Relaxed structures: AuSn4 with Ni on 2 of 4 Au sites

The cell and atoms relaxed within their starting symmetry. The learned potential PET-MAD chose the sites of any additives.

The crystal (AuNiSn8), relaxed in r2SCAN:
{"group": "C222", "cell": {"a": 6.453, "b": 11.59, "c": 6.441}, "sites": [["Au", "2a", 0, 0, 0], ["Ni", "2c", 0, 0.5, 0.5], ["Sn", "8l", 0.1565, 0.3728, 0.1805], ["Sn", "8l", 0.1819, 0.1239, 0.6555]]}
